Relaxed point defects in Pd9GaSn2 (I4mm)

Each is one defect in a periodic cell, named by the atoms that it adds and removes. Nearby atoms may have rearranged, and its site needn't be the most stable one. Unless it was free, the lattice is the bulk crystal's, which may come from another functional.

One interstitial Cl atom (ClGa9Pd81Sn18), relaxed in r2SCAN with the lattice free:
109
Lattice="-12.0844 -0.0138 -0.0075 6.0419 6.0889 -11.5879 -0.0133 -24.38 23.1563" pbc="T T T"
Sn -4.012 3.946 -7.802
Sn 4.057 4.021 -7.788
Sn -0.035 3.955 -7.702
Pd -8.05 2.022 -5.769
Pd -4.01 1.989 -5.814
Pd -1.963 -0.014 -5.721
Pd 0.01 2.018 -5.7
Pd -6.053 -0.02 -5.623
Pd -1.988 -2.073 -3.77
Pd 1.971 -1.955 -3.775
Sn -3.967 0.016 -3.844
Sn 0.04 0.001 -3.751
Sn 3.882 0.012 -3.841
Pd -10.042 1.973 -3.794
Pd -6.111 -0.03 -2.293
Pd -2.002 0.078 -1.993
Pd -4.076 -2.052 -1.864
Pd -8.066 -2.035 -1.893
Pd 0.011 -1.982 -1.752
Pd -6.064 -4.136 -1.741
Pd -10.027 0.01 -1.628
Ga -1.805 -2.669 -0.121
Pd -3.909 -4.144 -0.043
Pd 0.175 -4.142 -0.023
Pd 3.863 -4.002 -0.03
Ga -6.177 -2.214 -0.037
Ga 2.045 -2.088 -0.033
Pd -7.709 -0.006 -0.018
Cl -2.765 -0.616 0.353
Pd 4.06 -6.109 1.732
Pd -6.056 -4.178 1.678
Pd -0.047 -6.121 1.806
Pd 0.07 -2.015 1.792
Pd 2.041 -8.025 1.879
Pd -3.969 -6.108 1.883
Pd -1.989 -4.065 1.919
Pd -8.044 -2.057 1.877
Pd -4.265 -2.081 1.92
Pd 2.029 -4.138 1.951
Sn -6.029 -10.07 3.839
Sn 2.053 -10.044 3.833
Pd -4.028 -8.164 3.803
Pd -8.013 -8.089 3.83
Sn -10.059 -6.113 3.839
Sn -6.037 -6.103 3.77
Sn -1.996 -6.114 3.848
Pd -7.97 -4.151 3.825
Pd -4.069 -4.067 3.829
Sn -2.013 -10.007 3.895
Pd -0.003 -8.042 3.875
Pd -0.011 -4.119 3.867
Pd 0.032 -10.198 5.741
Pd -4.055 -6.096 5.744
Pd -8.061 -10.18 5.822
Pd -4.016 -10.174 5.841
Pd -10.041 -8.115 5.831
Pd -6.03 -8.128 5.829
Pd -2.032 -8.109 5.864
Pd 2.011 -12.203 6.109
Sn -6.017 -14.228 7.714
Sn -1.998 -14.213 7.738
Pd -7.897 -12.28 7.749
Pd -4.009 -12.232 7.727
Sn -6.023 -10.176 7.722
Sn 2.017 -14.278 7.823
Pd -0.144 -12.177 7.823
Sn -1.998 -10.196 7.763
Sn -10.085 -10.133 7.808
Pd -0.006 -8.312 7.761
Pd 2.016 -12.194 9.612
Pd -7.994 -10.299 9.592
Pd -4.029 -10.156 9.581
Pd -1.992 -16.279 9.694
Pd -6.031 -16.222 9.652
Pd -3.994 -14.253 9.654
Pd -8.035 -14.194 9.737
Pd -0.014 -14.192 9.756
Pd -5.964 -12.237 9.752
Pd -2.061 -12.193 9.839
Pd 2.005 -16.281 9.882
Ga -4.027 -16.211 11.544
Ga -7.935 -16.049 11.535
Pd 1.055 -18.294 11.615
Pd -6.181 -18.118 11.587
Ga -0.101 -16.084 11.569
Pd -2.067 -14.294 11.555
Pd -5.952 -14.245 11.55
Pd -10.053 -14.133 11.553
Ga -8.058 -12.219 11.561
Ga -4.02 -12.219 11.59
Ga 0.045 -12.242 11.558
Pd -3.955 -18.33 13.077
Pd 2.047 -16.254 13.315
Pd -2.073 -16.255 13.444
Pd -8.017 -14.258 13.398
Pd 0.006 -14.222 13.392
Pd -5.866 -16.179 13.481
Pd -0.198 -18.258 13.921
Pd -7.78 -18.104 13.909
Pd -10.029 -18.288 15.43
Pd -5.605 -18.302 15.422
Pd -2.404 -18.284 15.472
Pd -0.033 -18.287 17.241
Pd -6.025 -20.298 17.336
Pd -2.052 -20.337 17.345
Pd -7.994 -18.291 17.276
Pd -10.051 -20.33 17.371
Pd -5.996 -22.207 19.334
Pd -2.076 -22.27 19.358
